Relaxed crystal structures

CeRhSb (Pnma), relaxed in PBE:
{"group": "Pnma", "cell": {"a": 7.353, "b": 4.682, "c": 7.783}, "sites": [["Ce", "4c", 0.0148, 0.25, 0.1977], ["Rh", "4c", 0.2826, 0.25, 0.9275], ["Sb", "4c", 0.1848, 0.25, 0.5932]]}

CeAsTe (Pnma), relaxed in PBE:
{"group": "Pnma", "cell": {"a": 7.761, "b": 4.209, "c": 10.111}, "sites": [["Ce", "4c", 0.2278, 0.25, 0.8447], ["As", "4c", 0.0855, 0.25, 0.5387], ["Te", "4c", 0.0842, 0.25, 0.1526]]}

LaPdTe (P63/mmc), relaxed in PBE:
{"group": "P6_3/mmc", "cell": {"a": 4.586, "c": 8.461}, "sites": [["La", "2a", 0, 0, 0], ["Pd", "2c", "1/3", "2/3", 0.25], ["Te", "2d", "1/3", "2/3", 0.75]]}

AcAsTe (Pnma), relaxed in PBE:
{"group": "Pnma", "cell": {"a": 8.163, "b": 4.308, "c": 10.744}, "sites": [["Ac", "4c", 0.2211, 0.25, 0.8449], ["As", "4c", 0.0863, 0.25, 0.5377], ["Te", "4c", 0.0968, 0.25, 0.1501]]}

YRhTe (Pnma), no spin, relaxed in PBE:
{"group": "Pnma", "cell": {"a": 7.228, "b": 4.497, "c": 7.971}, "sites": [["Y", "4c", 0.0013, 0.25, 0.1881], ["Rh", "4c", 0.2885, 0.25, 0.9222], ["Te", "4c", 0.1929, 0.25, 0.6007]]}
